Relaxed structures from a DFT study of these cases:
- an O vacancy with added F near the interface of amorphous SiO2 on amorphous InGaZnO4
- an O vacancy near the interface of amorphous SiO2 on amorphous InGaZnO4

They can include metastable forms and reference structures, such as a clean host or a free molecule. Learned potentials proposed many of the starting structures, and made any amorphous part.

A periodic cell (FGa20In20O149Si35Zn20, charge +1), relaxed in HSE06:
245
Lattice="11 0 0 0 11 0 0 0 26.3236" pbc="T T T"
O 4.753 10.333 0.034
Si 9.307 10.112 0.108
O 7.617 9.983 0.19
O 6.71 1.923 0.428
O 9.73 0.573 0.497
O 1.55 7.505 0.52
Zn 8.838 2.194 0.617
O 4.648 3.788 0.563
Zn 0.427 5.815 0.589
Ga 6.273 0.181 0.714
O 2.181 2.539 0.716
O 2.128 10.47 0.817
In 5.391 5.821 0.899
O 9.519 6.069 0.995
O 6.629 7.488 1.13
O 9.992 9.054 1.165
In 8.599 7.62 1.871
Ga 0.908 8.724 1.893
Zn 3 3.907 1.972
In 1.915 1.041 2.172
O 9.047 3.259 2.222
O 1.048 4.763 2.21
O 6.035 10.819 2.486
O 4.332 5.438 2.68
Zn 4.611 9.41 2.711
O 2.724 8.48 2.833
Ga 10.691 3.643 2.892
O 10.973 7.515 3.109
O 0.735 10.25 3.124
O 5.991 2.868 3.222
O 0.426 2.012 3.27
O 3.106 2.56 3.441
O 3.489 10.961 3.354
Zn 7.853 2.537 3.502
O 8.159 8.577 3.663
Ga 5.553 4.545 3.807
Zn 3.672 7.014 3.751
Zn 7.396 10.324 3.837
Zn 0.809 5.937 3.915
In 5.003 1.237 4.005
O 7.019 5.64 3.97
Ga 2.242 9.84 4.133
O 8.549 0.872 4.293
O 5.132 8.261 4.287
In 10.626 0.578 4.523
O 10.392 4.53 4.552
In 9.951 8.22 4.782
Zn 6.838 7.425 4.887
O 2.427 6.177 4.954
Ga 2.519 2.227 5.168
O 6.169 10.936 5.273
O 1.64 0.621 5.407
In 8.444 4.963 5.378
O 4.758 4.591 5.471
O 7.325 3.182 5.623
O 2.566 9.083 5.729
O 10.414 9.934 5.756
O 4.204 1.863 5.894
O 8.616 6.982 5.852
Zn 5.042 9.336 5.989
O 0.191 7.087 6.104
F 10.159 1.991 6.167
In 7.775 1.209 6.336
O 1.88 3.595 6.279
Ga 3.154 5.021 6.3
Zn 10.945 3.798 6.507
Ga 1.885 7.583 6.543
Ga 5.646 3.574 6.767
O 6.234 7.966 6.963
O 9.455 4.84 7.306
In 1.899 10.564 7.261
O 2.973 6.421 7.463
Ga 9.981 6.718 7.483
O 8.07 10.584 7.55
Ga 4.464 0.979 7.627
O 6.082 1.873 7.598
O 4.233 10.161 7.56
O 6.601 4.937 7.697
Zn 9.961 9.982 7.654
O 3.993 3.923 7.913
Ga 7.499 8.872 7.925
O 2.717 1.28 8.184
O 1.574 8.703 8.21
O 9.212 8.213 8.267
O 8.509 2.235 8.363
Zn 5.713 6.638 8.414
O 0.233 0.114 8.517
Ga 2.394 3.042 8.469
Ga 7.968 4.025 8.598
O 0.538 3.315 8.708
O 0.353 6.251 8.757
Zn 10.258 1.712 9.065
Ga 6.783 1.46 9.366
In 2.304 7.001 9.416
O 4.365 7.633 9.503
Ga 10.789 4.775 9.619
O 6.825 9.072 9.637
O 5.015 0.71 9.66
In 4.735 9.618 9.699
Zn 4.846 4.09 9.842
O 6.643 3.275 9.911
O 8.96 4.861 9.933
Zn 0.921 9.629 10.002
O 3.119 3.013 10.254
O 6.295 6.084 10.454
O 3.495 5.561 10.567
O 7.693 0.682 10.748
O 2.862 10.11 10.749
In 8.341 9.636 10.929
O 10.309 10.293 10.894
In 3.179 1.109 11.005
O 1.397 7.975 11.111
Ga 7.943 5.797 11.23
O 9.841 2.351 11.251
O 0.544 4.953 11.291
Ga 4.789 6.713 11.335
Zn 2.388 4.287 11.527
O 8.984 7.235 11.682
In 7.778 2.563 11.783
Ga 10.648 0.79 11.954
O 1.315 1.54 12.002
O 4.755 8.455 12.075
O 5.758 2.437 12.328
In 0.16 6.871 12.375
Zn 10.582 3.769 12.515
O 7.665 4.536 12.547
In 2.717 8.887 12.748
O 7.59 9.448 12.843
O 3.638 1.105 13.068
O 4.6 5.662 13.068
O 2.228 6.822 13.38
Si 5.153 1.5 13.533
O 2.482 4.144 13.454
Zn 8.522 7.853 13.548
Ga 5.763 9.151 13.543
O 9.936 10.967 13.478
O 10.281 5.421 13.622
O 5.948 0.088 13.67
O 10.42 8.316 13.736
O 1.373 10.077 13.768
Zn 7.912 0.125 13.877
O 8.271 2.04 13.938
In 6.012 4.179 13.869
Si 3.156 5.59 13.901
In 1.96 2.058 14.003
O 10.867 2.616 14.033
Si 10.857 9.799 14.201
O 6.668 7.721 14.412
O 4.097 9.192 14.525
O 5.161 2.513 14.76
Si 9.505 2.495 14.917
Si 9.792 5.396 15.164
O 8.676 6.579 15.373
O 9.133 3.961 15.493
O 6.387 5.253 15.504
O 3.448 5.617 15.484
Si 7.031 6.678 15.618
O 10.381 9.947 15.757
O 2.101 1.969 15.97
O 9.779 1.494 16.146
O 0.05 5.648 16.123
Si 4.08 9.668 16.091
O 5.395 10.586 16.277
O 7.907 10.789 16.42
O 2.765 10.483 16.519
Si 9.521 10.982 16.651
Si 3.607 5.101 17.018
O 6.696 7.339 17.046
Si 2.472 0.966 17.146
O 4.391 3.713 17.065
O 4.278 8.433 17.093
Si 6.524 0.179 17.241
O 6.31 1.77 17.414
O 2.105 4.957 17.624
Si 0.587 5.508 17.629
Si 5.306 7.466 17.874
O 3.783 1.398 18.011
Si 4.955 2.508 17.952
O 4.483 6.089 17.961
O 1.26 0.888 18.209
O 9.895 10.778 18.192
O 0.561 7 18.261
O 10.603 4.551 18.491
O 6.512 10.501 18.707
Si 10.915 0.71 19.051
O 10.094 2.082 19.276
O 5.781 8.056 19.314
O 5.337 3.079 19.424
O 2.597 8.105 19.577
Si 1.15 7.388 19.701
Si 10.349 3.587 19.762
Si 5.891 9.586 19.879
O 4.358 9.945 20.276
O 0.259 0.038 20.467
O 3.121 4.019 20.455
O 0.17 8.407 20.481
O 1.339 6.036 20.551
O 0.654 3.529 20.698
Si 4.701 3.848 20.675
O 9.116 4.117 20.694
Si 3.337 8.828 20.827
O 5.274 5.354 20.867
Si 1.772 4.592 21.095
O 6.724 9.777 21.24
Si 0.617 9.727 21.32
O 4.058 7.666 21.714
O 2.194 9.595 21.673
O 4.965 3.011 22.03
Si 5.017 6.414 22.057
Si 8.822 3.98 22.276
O 6.478 6.97 22.424
O 7.54 3.05 22.54
O 1.91 4.755 22.69
O 10.852 9.8 22.72
Si 6.771 10.376 22.759
O 6.091 0.839 22.864
O 8.905 8.051 22.866
Si 6.114 2.434 22.995
O 10.149 3.439 23.019
O 8.539 5.425 23.016
O 8.354 10.618 23.055
Si 7.853 6.894 23.219
O 4.365 5.591 23.321
Si 9.447 9.493 23.402
O 6.122 9.385 23.835
Si 2.919 5.087 23.886
O 5.782 2.882 24.523
Si 10.562 3.467 24.584
O 2.364 6.364 24.732
O 0.732 2.386 24.839
O 2.969 3.722 24.775
O 7.573 6.931 24.828
O 9.693 9.488 24.992
O 2.978 0.947 25.115
O 2.822 9.11 25.081
O 10.883 4.96 25.178
O 9.137 3.2 25.349
Si 2.249 2.398 25.419
In 8.698 5.292 25.631
In 6.188 8.468 25.618
Si 2.748 7.599 25.705
Si 3.154 10.504 25.884
Si 5.948 3.234 26.087
O 4.301 7.309 26.186
O 6.874 4.573 26.312
